Relaxed structures: Pbam PbZrO3(001) on P4/nmm Ba2OTe(001)

2 cells of PbZrO3(001) on 5 of Ba2OTe(001), with [010] along [120]; the film is strained by −4.1% and −4.5% in the plane and +3.7% along its normal. The learned potential PET-MAD placed the film on the substrate, for up to three pairs of terminations. DFT then relaxed up to 6 Å on each side of the interface, with the rest of the substrate held and the rest of the film rigid, and the same atoms of each slab alone.

The interface (40 Ba, 164 O, 48 Pb, 20 Te and 48 Zr atoms), relaxed in r2SCAN+rVV10:
320
Lattice="5.0417 10.0835 0 -10.0835 5.0417 0 0 0 57.6" pbc="T T F"
Ba -5.038 2.524 7.192
Ba 0.003 2.524 7.192
Ba -5.038 7.565 7.192
Ba 0.003 7.565 7.192
Ba -5.038 12.607 7.192
Te -7.561 5.045 7.514
Te -2.519 5.045 7.514
Te 2.523 5.045 7.514
Te -2.519 10.087 7.514
Te 2.523 10.087 7.514
O -5.037 2.526 9.572
O 0.005 2.526 9.572
O -5.037 7.567 9.572
O 0.005 7.567 9.572
O -5.037 12.609 9.572
Ba -2.528 2.521 10.474
Ba -5.048 5.042 10.478
Ba -0.006 5.042 10.478
Ba -7.57 7.563 10.474
Ba -2.528 7.563 10.474
Ba 2.514 7.563 10.474
Ba -5.048 10.083 10.478
Ba -0.006 10.083 10.478
Ba 5.036 10.083 10.478
Ba -2.528 12.605 10.474
O -7.563 5.042 11.355
O -2.521 5.042 11.355
O 2.521 5.042 11.355
O -2.521 10.084 11.355
O 2.521 10.084 11.355
Te -5.042 2.521 13.439
Te 0 2.521 13.439
Te -5.042 7.563 13.439
Te 0 7.563 13.439
Te -5.042 12.604 13.439
Ba -7.563 5.042 13.793
Ba -2.521 5.042 13.793
Ba 2.521 5.042 13.793
Ba -2.521 10.084 13.793
Ba 2.521 10.084 13.793
Ba -5.042 2.521 17.108
Ba 0 2.521 17.108
Ba -5.042 7.563 17.108
Ba 0 7.563 17.108
Ba -5.042 12.604 17.108
Te -7.563 5.042 17.462
Te -2.521 5.042 17.462
Te 2.521 5.042 17.462
Te -2.521 10.084 17.462
Te 2.521 10.084 17.462
O -5.042 2.521 19.547
O 0 2.521 19.547
O -5.042 7.563 19.547
O 0 7.563 19.547
O -5.042 12.604 19.547
Ba -2.54 2.483 20.389
Ba -5.015 5.033 20.38
Ba 0.026 5.047 20.419
Ba -7.563 7.578 20.439
Ba -0.037 10.089 20.4
Ba -2.513 12.623 20.391
Ba 2.515 7.518 20.475
Ba -2.524 7.583 20.469
Ba -5.068 10.081 20.475
Ba 5.017 10.076 20.471
O -2.464 5.017 21.227
O -7.567 5.073 21.273
O 2.47 10.025 21.284
O -2.551 10.136 21.301
O 2.501 4.999 21.42
Te -5.019 2.608 23.248
Te -4.951 7.661 23.422
Te -0.089 7.428 23.517
Te -5.189 12.623 23.522
Te 0.064 2.34 23.632
Ba -2.453 4.907 23.648
Ba -7.408 5.09 23.678
Ba 2.266 9.986 23.726
Ba -2.618 10.279 23.767
Ba -7.581 9.996 23.931
O -1.982 5.66 26.183
O 3.174 9.343 26.176
O -2.049 11.739 26.175
O -7.043 8.311 26.306
O -3.056 9.159 26.345
O -7.879 5.426 26.423
O 1.944 6.622 26.495
Zr -4.955 8.543 26.546
O 0.656 10.573 26.507
Zr -0.066 6.18 26.63
Zr -8.782 7.283 26.63
Zr -6.226 12.534 26.592
O 0.442 4.165 26.809
O -5.574 10.556 26.8
O -2.743 2.989 26.909
O -4.678 6.579 26.879
Zr -1.217 9.99 26.906
Zr -2.407 13.534 26.923
Zr -3.649 4.824 27.003
Zr 2.553 11.08 27.016
O -5.472 3.935 27.234
O -0.635 8.048 27.189
O -4.396 13.171 27.159
O -0.454 1.441 27.303
Pb -7.422 9.848 28.303
Pb -0.997 3.556 28.7
Pb -6.204 6.227 28.747
O -8.373 7.438 28.749
O -5.278 8.497 28.715
O -0.263 5.971 28.788
Pb -2.369 7.399 28.784
O 3.568 7.655 28.757
Pb -3.916 11.184 28.817
O -3.248 5.04 28.913
Pb 1.328 8.482 28.872
O -1.397 10.276 28.861
O 2.571 10.601 28.939
O -2.344 13.133 28.916
Pb -5.015 14.893 28.891
Pb 0.037 12.464 29.002
O -6.071 10.405 30.636
O -0.474 1.476 30.704
O -2.931 2.953 30.694
O -5.506 3.949 30.671
O -7.907 5.474 30.75
O -1.04 7.871 30.673
O 1.702 7.177 30.824
O -3.306 9.644 30.787
Zr 0.039 6.078 30.939
O -4.388 6.729 30.926
Zr -8.731 7.333 30.927
Zr -5.028 8.66 30.912
O -4.364 12.86 30.884
O 0.706 4.205 31.044
Zr -3.706 4.821 31.022
Zr -1.262 9.842 31.012
Zr 2.585 11.136 31.037
Zr -6.329 12.339 30.966
Zr -2.472 13.638 31.012
O 0.676 10.394 31.055
O -1.824 5.444 31.47
O -6.866 7.965 31.47
O 3.218 9.223 31.483
O -1.823 11.744 31.483
O -2.231 1.341 33.098
Pb -1.309 3.658 33.098
O -7.272 3.862 33.098
O -3.817 4.454 33.099
Pb -6.351 6.179 33.098
O 0.166 6.437 33.098
O -8.859 6.975 33.099
Pb -2.333 7.226 33.099
Pb 1.48 8.559 33.096
O -4.876 8.958 33.098
O -1.413 9.541 33.099
Pb -7.375 9.747 33.099
Pb -3.562 11.08 33.096
O -6.455 12.062 33.099
Pb -0.084 12.415 33.098
Pb -5.126 14.935 33.098
O -1.825 5.444 34.727
O -6.866 7.965 34.727
O 3.217 9.223 34.715
O -1.825 11.744 34.715
O 0.695 4.182 35.085
O -4.346 6.703 35.085
O 0.699 10.481 35.089
O -4.342 13.002 35.089
Zr -3.71 4.8 35.212
Zr 0.064 6.086 35.213
Zr -8.752 7.321 35.212
Zr -4.978 8.607 35.213
Zr -1.205 9.853 35.212
Zr 2.601 11.116 35.213
Zr -6.247 12.373 35.212
Zr -2.44 13.637 35.213
O -0.413 1.343 35.498
O -2.749 2.989 35.503
O -5.455 3.864 35.498
O -7.791 5.51 35.503
O 1.809 7.018 35.5
O -0.901 7.896 35.505
O -3.232 9.539 35.5
O -5.943 10.416 35.505
Pb -1.283 3.604 37.347
O -3.302 5.002 37.347
O -0.348 5.882 37.347
Pb -6.325 6.125 37.347
Pb -2.363 7.282 37.347
O -8.344 7.522 37.347
O 3.75 7.789 37.347
O -5.389 8.402 37.347
Pb 1.413 8.547 37.346
Pb -7.404 9.803 37.347
O -1.291 10.31 37.347
O 2.687 10.662 37.348
Pb -3.628 11.068 37.346
Pb -0.016 12.424 37.346
O -2.354 13.183 37.348
Pb -5.058 14.945 37.346
O -0.414 1.344 39.2
O -2.748 2.989 39.193
O -5.456 3.865 39.2
O -7.789 5.51 39.193
O 1.809 7.021 39.199
O -0.902 7.896 39.188
O -3.233 9.542 39.199
O -5.944 10.417 39.188
Zr -3.71 4.801 39.481
Zr 0.064 6.086 39.48
Zr -8.752 7.321 39.481
Zr -4.978 8.607 39.48
Zr -1.205 9.853 39.48
Zr 2.601 11.116 39.479
Zr -6.247 12.374 39.48
Zr -2.441 13.637 39.479
O 0.696 4.183 39.61
O -4.346 6.704 39.61
O 0.7 10.478 39.612
O -4.342 12.999 39.612
O -1.824 5.444 39.967
O -6.866 7.965 39.967
O 3.218 9.223 39.98
O -1.823 11.744 39.98
O -2.231 1.341 41.596
Pb -1.309 3.658 41.596
O -7.272 3.862 41.596
O -3.817 4.454 41.596
Pb -6.351 6.179 41.596
O 0.166 6.437 41.596
O -8.859 6.975 41.596
Pb -2.333 7.226 41.596
Pb 1.48 8.559 41.594
O -4.876 8.958 41.596
O -1.413 9.541 41.596
Pb -7.375 9.747 41.596
Pb -3.562 11.08 41.594
O -6.455 12.062 41.596
Pb -0.084 12.415 41.595
Pb -5.126 14.935 41.595
O -1.825 5.444 43.224
O -6.866 7.965 43.224
O 3.217 9.223 43.213
O -1.825 11.744 43.213
O 0.695 4.182 43.582
O -4.346 6.703 43.582
O 0.699 10.481 43.586
O -4.342 13.002 43.586
Zr -3.71 4.8 43.709
Zr 0.064 6.086 43.71
Zr -8.752 7.321 43.709
Zr -4.978 8.607 43.71
Zr -1.205 9.853 43.71
Zr 2.601 11.116 43.71
Zr -6.247 12.373 43.71
Zr -2.44 13.637 43.71
O -0.413 1.343 43.995
O -2.749 2.989 44
O -5.455 3.864 43.995
O -7.791 5.51 44
O 1.809 7.018 43.997
O -0.901 7.896 44.002
O -3.232 9.539 43.997
O -5.943 10.416 44.002
Pb -1.285 3.602 45.831
O -3.248 5.098 45.807
Pb -6.326 6.123 45.831
O -8.29 7.619 45.807
O 2.638 10.57 45.808
Pb -0.021 12.418 45.831
O -2.404 13.091 45.808
Pb -5.063 14.938 45.831
O -0.256 5.976 45.904
Pb -2.372 7.342 45.857
O 3.732 7.648 45.905
O -5.297 8.496 45.904
Pb 1.368 8.528 45.857
Pb -7.413 9.863 45.857
O -1.309 10.169 45.905
Pb -3.674 11.049 45.857
O -0.503 1.733 47.348
O -3.109 2.829 47.349
O -5.545 4.254 47.348
O -8.15 5.349 47.349
Zr -3.696 4.777 47.902
Zr -8.738 7.298 47.902
O 1.759 7.27 47.91
O -1.133 7.782 47.909
O -3.283 9.791 47.91
O -6.175 10.303 47.909
Zr 2.628 11.12 47.901
Zr -2.414 13.64 47.901
Zr 0.091 6.006 48.014
Zr -4.951 8.527 48.014
Zr -1.126 9.875 48.013
Zr -6.168 12.396 48.013
O 1.175 4.284 48.169
O -3.867 6.805 48.169
O 0.901 10.042 48.167
O -4.14 12.563 48.167
O -1.627 4.896 48.456
O -6.669 7.417 48.456
O 3.768 9.392 48.466
O -1.273 11.912 48.466
O -1.997 1.605 49.884
O -7.038 4.126 49.884
O -3.897 4.104 49.883
O -8.939 6.625 49.883
O 0.107 6.556 50.039
O 3.481 7.007 50.04
O -4.935 9.076 50.039
O -1.561 9.528 50.04
Pb -2.113 7.369 50.074
Pb 1.505 8.293 50.076
Pb -7.155 9.89 50.074
Pb -3.537 10.814 50.076
Pb -1.731 3.744 50.43
Pb -6.773 6.265 50.43
Pb 4.631 10.175 50.434
Pb -0.411 12.696 50.434

The strained slab of Pbam PbZrO3(001) alone (144 O, 48 Pb and 48 Zr atoms), relaxed in r2SCAN+rVV10:
240
Lattice="5.0417 10.0835 0 -10.0835 5.0417 0 0 0 38.4" pbc="T T F"
O -1.78 5.302 7.011
O -6.822 7.823 7.011
O 3.373 9.279 7.018
O -1.677 11.796 7.013
O 0.832 4.247 7.777
Zr -3.561 4.853 7.804
Zr -0.098 6.064 7.774
O -4.206 6.77 7.777
Zr -8.602 7.374 7.804
Zr -5.14 8.584 7.775
Zr -1.286 9.992 7.777
O 0.73 10.322 7.775
Zr 2.645 10.966 7.807
Zr -6.329 12.513 7.778
O -4.312 12.842 7.783
Zr -2.394 13.487 7.805
O 1.722 7.019 7.857
O -0.957 7.963 7.875
O -3.319 9.539 7.865
O -5.997 10.483 7.878
O -0.415 1.568 8.022
O -2.918 2.858 8.008
O -5.456 4.088 8.011
O -7.964 5.378 8.004
Pb -1.19 3.452 9.713
Pb -6.233 5.975 9.717
Pb -2.507 7.453 9.681
Pb 1.197 8.566 9.681
Pb -7.547 9.972 9.686
Pb -3.845 11.089 9.678
Pb 0.144 12.434 9.72
Pb -4.896 14.954 9.713
O -3.247 5.038 9.789
O -0.374 5.946 9.772
O -8.282 7.558 9.789
O 3.678 7.763 9.774
O -5.419 8.463 9.773
O -1.358 10.286 9.774
O 2.686 10.599 9.792
O -2.348 13.125 9.791
O -0.422 1.386 11.564
O -2.783 2.97 11.564
O -5.463 3.904 11.57
O -7.823 5.492 11.566
O 1.77 7.056 11.679
O -0.956 7.903 11.664
O -3.271 9.575 11.677
O -5.999 10.423 11.663
Zr -3.694 4.806 11.924
Zr 0.032 6.111 11.916
Zr -8.737 7.327 11.925
Zr -5.009 8.631 11.917
Zr -1.245 9.858 11.922
Zr 2.604 11.102 11.928
Zr -6.287 12.379 11.923
Zr -2.439 13.623 11.928
O 0.661 4.182 11.976
O -4.386 6.701 11.975
O 0.676 10.509 11.974
O -4.365 13.028 11.975
O -1.834 5.448 12.411
O -6.876 7.969 12.411
O 3.208 9.228 12.424
O -1.834 11.749 12.424
O -2.241 1.346 14.039
Pb -1.319 3.662 14.039
O -7.282 3.867 14.039
O -3.828 4.459 14.039
Pb -6.361 6.183 14.039
O 0.156 6.441 14.039
O -8.869 6.98 14.039
Pb -2.344 7.231 14.04
Pb 1.469 8.563 14.037
O -4.886 8.962 14.039
O -1.424 9.545 14.039
Pb -7.386 9.751 14.04
Pb 4.947 9.898 14.039
Pb -3.572 11.084 14.037
O -6.465 12.066 14.039
Pb -0.094 12.419 14.039
O -1.835 5.449 15.668
O -6.876 7.97 15.668
O 3.207 9.227 15.656
O -1.835 11.748 15.656
O 0.685 4.187 16.026
O -4.357 6.708 16.026
O 0.689 10.485 16.03
O -4.353 13.006 16.03
Zr -3.72 4.805 16.153
Zr 0.054 6.09 16.154
Zr -8.762 7.326 16.153
Zr -4.988 8.611 16.154
Zr -1.215 9.857 16.153
Zr 2.591 11.121 16.154
Zr -6.257 12.378 16.153
Zr -2.451 13.642 16.154
O -0.424 1.348 16.439
O -2.759 2.993 16.444
O -5.465 3.869 16.439
O -7.801 5.514 16.444
O 1.799 7.022 16.441
O -0.911 7.9 16.446
O -3.243 9.543 16.441
O -5.953 10.421 16.446
Pb -1.293 3.609 18.288
O -3.312 5.006 18.288
O -0.358 5.886 18.288
Pb -6.335 6.13 18.288
Pb -2.373 7.287 18.288
O -8.354 7.527 18.288
O 3.74 7.793 18.288
O -5.399 8.407 18.288
Pb 1.403 8.552 18.287
Pb -7.415 9.807 18.288
O -1.302 10.314 18.288
O 2.677 10.667 18.288
Pb -3.639 11.073 18.287
Pb -0.026 12.429 18.287
O -2.365 13.188 18.288
Pb -5.068 14.949 18.287
O -0.424 1.348 20.141
O -2.758 2.994 20.134
O -5.466 3.869 20.141
O -7.8 5.515 20.134
O 1.798 7.026 20.139
O -0.912 7.901 20.129
O -3.244 9.547 20.139
O -5.954 10.421 20.129
Zr -3.72 4.805 20.422
Zr 0.054 6.09 20.421
Zr -8.762 7.326 20.422
Zr -4.988 8.611 20.421
Zr -1.215 9.858 20.421
Zr 2.591 11.121 20.42
Zr -6.257 12.379 20.421
Zr -2.451 13.642 20.42
O 0.686 4.187 20.551
O -4.356 6.708 20.551
O 0.69 10.483 20.553
O -4.352 13.004 20.553
O -1.834 5.448 20.908
O -6.876 7.969 20.908
O 3.208 9.228 20.921
O -1.834 11.749 20.921
O -2.241 1.346 22.537
Pb -1.319 3.662 22.537
O -7.282 3.867 22.537
O -3.828 4.459 22.537
Pb -6.361 6.183 22.537
O 0.156 6.441 22.536
O -8.869 6.98 22.537
Pb -2.344 7.231 22.537
Pb 1.469 8.563 22.535
O -4.886 8.962 22.536
O -1.424 9.545 22.537
Pb -7.386 9.751 22.537
Pb 4.947 9.898 22.536
Pb -3.572 11.084 22.535
O -6.465 12.066 22.537
Pb -0.094 12.419 22.536
O -1.835 5.449 24.165
O -6.876 7.97 24.165
O 3.207 9.227 24.153
O -1.835 11.748 24.153
O 0.685 4.187 24.523
O -4.357 6.708 24.523
O 0.689 10.485 24.527
O -4.353 13.006 24.527
Zr -3.72 4.805 24.65
Zr 0.054 6.09 24.651
Zr -8.762 7.326 24.65
Zr -4.988 8.611 24.651
Zr -1.215 9.857 24.65
Zr 2.591 11.121 24.651
Zr -6.257 12.378 24.65
Zr -2.451 13.642 24.651
O -0.424 1.348 24.936
O -2.759 2.993 24.941
O -5.465 3.869 24.936
O -7.801 5.514 24.941
O 1.799 7.022 24.938
O -0.911 7.9 24.943
O -3.243 9.543 24.938
O -5.953 10.421 24.943
O -3.258 5.103 26.748
O -8.3 7.623 26.748
O 2.628 10.575 26.749
O -2.414 13.095 26.749
Pb -1.295 3.606 26.771
O -0.266 5.98 26.844
Pb -6.337 6.127 26.771
Pb -2.382 7.347 26.797
O 3.722 7.653 26.846
O -5.308 8.501 26.844
Pb 1.358 8.532 26.798
Pb -7.424 9.868 26.797
O -1.32 10.174 26.846
Pb -3.684 11.053 26.798
Pb -0.031 12.422 26.771
Pb -5.073 14.943 26.771
O -0.513 1.737 28.289
O -3.119 2.833 28.29
O -5.555 4.258 28.289
O -8.161 5.354 28.29
Zr -3.706 4.782 28.842
Zr -8.748 7.303 28.842
O -1.144 7.787 28.85
O -6.185 10.308 28.85
Zr 2.618 11.124 28.842
Zr -2.424 13.645 28.842
O 1.749 7.275 28.851
O -3.293 9.796 28.851
Zr 0.081 6.011 28.954
Zr -4.961 8.532 28.954
Zr -1.136 9.88 28.953
Zr -6.178 12.4 28.953
O 1.165 4.288 29.11
O -3.877 6.809 29.11
O 0.891 10.047 29.108
O -4.15 12.568 29.108
O -1.637 4.9 29.397
O -6.679 7.421 29.397
O 3.758 9.396 29.407
O -1.283 11.917 29.407
O -2.007 1.61 30.825
O -7.049 4.131 30.825
O -3.907 4.108 30.824
O -8.949 6.629 30.824
O 0.097 6.56 30.98
O 3.471 7.012 30.981
Pb -2.123 7.374 31.015
Pb 1.494 8.298 31.017
O -4.945 9.081 30.98
O -1.571 9.533 30.981
Pb -7.165 9.895 31.015
Pb -3.547 10.819 31.017
Pb -1.742 3.749 31.371
Pb -6.783 6.27 31.371
Pb 4.62 10.18 31.375
Pb -0.422 12.701 31.375

The interface (40 Ba, 164 O, 48 Pb, 20 Te and 48 Zr atoms), relaxed in r2SCAN+rVV10:
320
Lattice="5.0417 10.0835 0 -10.0835 5.0417 0 0 0 56" pbc="T T F"
Ba -5.038 2.524 6.501
Ba 0.003 2.524 6.501
Ba -5.038 7.565 6.501
Ba 0.003 7.565 6.501
Ba -5.038 12.607 6.501
Te -7.561 5.045 6.822
Te -2.519 5.045 6.822
Te 2.523 5.045 6.822
Te -2.519 10.087 6.822
Te 2.523 10.087 6.822
O -5.037 2.526 8.881
O 0.005 2.526 8.881
O -5.037 7.567 8.881
O 0.005 7.567 8.881
O -5.037 12.609 8.881
Ba -2.528 2.521 9.782
Ba -5.048 5.042 9.787
Ba -0.006 5.042 9.787
Ba -7.57 7.563 9.782
Ba -2.528 7.563 9.782
Ba 2.514 7.563 9.782
Ba -5.048 10.083 9.787
Ba -0.006 10.083 9.787
Ba 5.036 10.083 9.787
Ba -2.528 12.605 9.782
O -7.563 5.042 10.663
O -2.521 5.042 10.663
O 2.521 5.042 10.663
O -2.521 10.084 10.663
O 2.521 10.084 10.663
Te -5.042 2.521 12.748
Te 0 2.521 12.748
Te -5.042 7.563 12.748
Te 0 7.563 12.748
Te -5.042 12.604 12.748
Ba -7.563 5.042 13.102
Ba -2.521 5.042 13.102
Ba 2.521 5.042 13.102
Ba -2.521 10.084 13.102
Ba 2.521 10.084 13.102
Ba -5.042 2.521 16.416
Ba 0 2.521 16.416
Ba -5.042 7.563 16.416
Ba 0 7.563 16.416
Ba -5.042 12.604 16.416
Te -7.563 5.042 16.77
Te -2.521 5.042 16.77
Te 2.521 5.042 16.77
Te -2.521 10.084 16.77
Te 2.521 10.084 16.77
O -5.042 2.521 18.855
O 0 2.521 18.855
O -5.042 7.563 18.855
O 0 7.563 18.855
O -5.042 12.604 18.855
Ba -2.508 2.559 19.684
Ba 0.043 5.036 19.694
Ba -7.584 7.536 19.701
Ba -2.518 7.601 19.747
Ba 4.997 10.098 19.696
Ba -5.065 5.044 19.777
Ba 2.518 7.576 19.81
Ba -5.019 10.09 19.751
Ba -0.023 10.088 19.774
Ba -2.528 12.58 19.774
O -7.62 5.005 20.592
O -2.514 5.103 20.566
O -7.498 10.055 20.597
O 2.479 10.145 20.602
O -2.535 10.087 20.741
Te -0.01 2.613 22.481
Te -5.184 2.62 22.835
Te 0.095 7.7 22.762
Te -5.154 12.487 22.834
Te -4.917 7.413 22.858
Ba -7.85 4.976 23.032
Ba -2.336 5.108 22.961
Ba -7.466 9.879 23.037
Ba 2.433 10.332 23.057
Ba -2.524 10.064 23.247
O -2.056 1.769 25.483
O -6.901 4.439 25.521
O -9.449 5.567 25.637
O 2.042 9.233 25.627
O -7.018 10.84 25.588
O -2.939 5.528 25.67
O -7.934 8.13 25.705
O -1.964 8.294 25.739
Zr -3.812 7.393 25.816
Zr 0.129 8.664 25.84
O -3.069 11.797 25.765
O -4.528 9.361 25.91
Zr -5.079 11.367 25.896
Zr -1.185 12.648 25.86
O -0.537 10.644 25.991
Zr -2.457 3.562 26.196
Zr -7.617 6.215 26.217
O 0.444 6.694 26.218
Zr 3.841 10.11 26.195
Zr 1.381 4.864 26.283
O -4.425 3.207 26.485
O -0.539 4.195 26.514
O -5.591 6.696 26.509
O -5.646 13.209 26.557
Pb -2.403 9.96 27.538
Pb -1.214 6.316 27.846
Pb -5.947 8.693 27.933
Pb 2.653 7.467 28.001
O -3.561 7.627 28.032
O -0.076 8.639 28.005
Pb -5.107 4.931 28.149
O -5.108 11.086 28.067
Pb 1.131 11.296 28.142
O -1.433 12.757 28.064
O -2.423 3.232 28.204
O 1.737 4.97 28.208
O -7.677 5.909 28.179
O 3.691 10.383 28.158
Pb -3.73 13.674 28.232
Pb -0.055 2.542 28.423
O -0.669 4.591 29.783
O -6.06 13.034 29.848
O -5.752 7.183 29.877
O -1.072 10.491 29.888
O -4.212 2.582 30.244
O -3.467 5.434 30.158
Zr -3.713 7.473 30.167
Zr -0.004 8.763 30.152
O 1.763 9.803 30.188
Zr -5.005 11.24 30.201
O -3.298 12.363 30.235
Zr -1.259 12.45 30.227
Zr -2.467 3.71 30.287
Zr 1.328 4.961 30.289
O -9.257 5.111 30.345
Zr -7.488 6.21 30.299
O -8.542 7.944 30.276
Zr 3.791 9.959 30.292
O -6.423 4.428 30.437
O 0.881 6.944 30.382
O -1.343 1.931 30.469
O -4.174 9.444 30.463
O -1.78 7.836 30.574
O -6.829 10.438 30.64
Pb -0.016 2.468 32.358
O -2.035 3.865 32.358
O 0.92 4.745 32.358
Pb -5.057 4.989 32.358
Pb -1.095 6.145 32.358
O -7.077 6.386 32.358
O -4.122 7.266 32.358
Pb 2.681 7.411 32.357
Pb -6.137 8.666 32.358
O -0.024 9.173 32.358
O 3.955 9.525 32.359
Pb -2.361 9.931 32.357
Pb 1.252 11.287 32.357
O -5.066 11.694 32.358
O -1.087 12.046 32.359
Pb -3.79 13.808 32.357
O -1.48 1.853 34.204
O -4.188 2.728 34.211
O -6.522 4.374 34.204
O -9.23 5.249 34.211
O 0.366 6.759 34.199
O -1.966 8.406 34.209
O -4.676 9.28 34.199
O -7.008 10.927 34.209
Zr -2.443 3.664 34.492
Zr 1.331 4.949 34.491
Zr -7.484 6.185 34.492
Zr -3.711 7.47 34.491
Zr 0.063 8.717 34.491
Zr 3.869 9.98 34.49
Zr -4.979 11.238 34.491
Zr -1.173 12.501 34.49
O -3.078 5.567 34.621
O -8.12 8.088 34.621
O 1.967 9.342 34.623
O -3.074 11.863 34.623
O -0.556 4.307 34.978
O -5.598 6.828 34.978
O -0.556 10.608 34.991
O -5.598 13.129 34.991
Pb -0.042 2.521 36.607
O -2.55 3.318 36.607
Pb -5.083 5.042 36.607
O 1.434 5.3 36.606
O -7.592 5.839 36.607
Pb -1.066 6.089 36.607
Pb 2.747 7.422 36.605
O -3.608 7.821 36.606
O -0.146 8.404 36.607
Pb -6.108 8.61 36.607
Pb -2.295 9.943 36.605
O 4.079 10.288 36.607
O -5.188 10.925 36.607
Pb 1.183 11.278 36.606
O -0.963 12.809 36.607
Pb -3.859 13.799 36.606
O -0.557 4.308 38.235
O -5.599 6.829 38.235
O -0.557 10.607 38.224
O -5.599 13.128 38.224
O -3.079 5.567 38.593
O -8.121 8.088 38.593
O 1.967 9.344 38.597
O -3.075 11.865 38.597
Zr -2.442 3.664 38.72
Zr 1.331 4.949 38.721
Zr -7.484 6.185 38.72
Zr -3.71 7.47 38.721
Zr 0.063 8.716 38.72
Zr 3.869 9.98 38.721
Zr -4.979 11.237 38.72
Zr -1.173 12.501 38.721
O -1.482 1.852 39.011
O -4.188 2.728 39.006
O -6.523 4.373 39.011
O -9.229 5.248 39.006
O 0.366 6.759 39.013
O -1.965 8.402 39.008
O -4.675 9.28 39.013
O -7.007 10.923 39.008
Pb -0.016 2.468 40.855
O -2.035 3.865 40.855
O 0.92 4.745 40.855
Pb -5.057 4.989 40.855
Pb -1.095 6.145 40.855
O -7.077 6.386 40.855
O -4.122 7.266 40.855
Pb 2.681 7.411 40.855
Pb -6.137 8.666 40.855
O -0.024 9.173 40.855
O 3.955 9.525 40.856
Pb -2.361 9.931 40.855
Pb 1.252 11.287 40.854
O -5.066 11.694 40.855
O -1.087 12.046 40.856
Pb -3.79 13.808 40.854
O -1.48 1.853 42.701
O -4.188 2.728 42.709
O -6.522 4.374 42.701
O -9.23 5.249 42.709
O 0.366 6.759 42.697
O -1.966 8.406 42.707
O -4.676 9.28 42.697
O -7.008 10.927 42.707
Zr -2.443 3.664 42.989
Zr 1.331 4.949 42.989
Zr -7.484 6.185 42.989
Zr -3.711 7.47 42.989
Zr 0.063 8.717 42.989
Zr 3.869 9.98 42.987
Zr -4.979 11.238 42.989
Zr -1.173 12.501 42.987
O -3.078 5.567 43.118
O -8.12 8.088 43.118
O 1.967 9.342 43.12
O -3.074 11.863 43.12
O -0.556 4.307 43.475
O -5.598 6.828 43.475
O -0.556 10.608 43.489
O -5.598 13.129 43.489
Pb 0.005 2.518 45.08
O -2.607 3.319 45.098
Pb -5.036 5.039 45.08
O 1.492 5.296 45.098
O -7.648 5.84 45.098
Pb -1.115 6.098 45.081
Pb 2.715 7.465 45.081
O -3.549 7.817 45.098
O -0.108 8.372 45.1
Pb -6.157 8.619 45.081
Pb -2.327 9.986 45.081
O 4.041 10.321 45.1
O -5.149 10.893 45.1
Pb 1.213 11.234 45.082
O -1.001 12.842 45.1
Pb -3.828 13.755 45.082
O -0.557 4.306 46.569
O -5.598 6.826 46.569
O -0.558 10.606 46.572
O -5.6 13.127 46.572
O -3.074 5.568 47.105
O -8.116 8.089 47.105
O 1.966 9.346 47.126
O -3.076 11.867 47.126
Zr -2.416 3.652 47.209
Zr 1.303 4.961 47.211
Zr -7.458 6.173 47.209
Zr -3.739 7.482 47.211
Zr 0.034 8.727 47.212
Zr 3.895 9.969 47.21
Zr -5.008 11.248 47.212
Zr -1.147 12.49 47.21
O -1.23 1.896 47.581
O -4.073 2.509 47.571
O -6.272 4.417 47.581
O -9.115 5.03 47.571
O 2.961 6.098 47.581
O 0.117 6.716 47.578
O -2.081 8.619 47.581
O -4.925 9.236 47.578
O -1.931 3.996 49.236
O 0.806 4.608 49.234
O -6.973 6.517 49.236
O -4.235 7.129 49.234
O 0.013 9.329 49.238
O 3.917 9.371 49.239
O -5.029 11.849 49.238
O -1.125 11.892 49.239
Pb -0.181 2.599 49.516
Pb -5.222 5.12 49.516
Pb -0.946 6.008 49.509
Pb 2.887 7.383 49.505
Pb -5.988 8.529 49.509
Pb -2.154 9.904 49.505
Pb 1.042 11.318 49.506
Pb -4 13.839 49.506
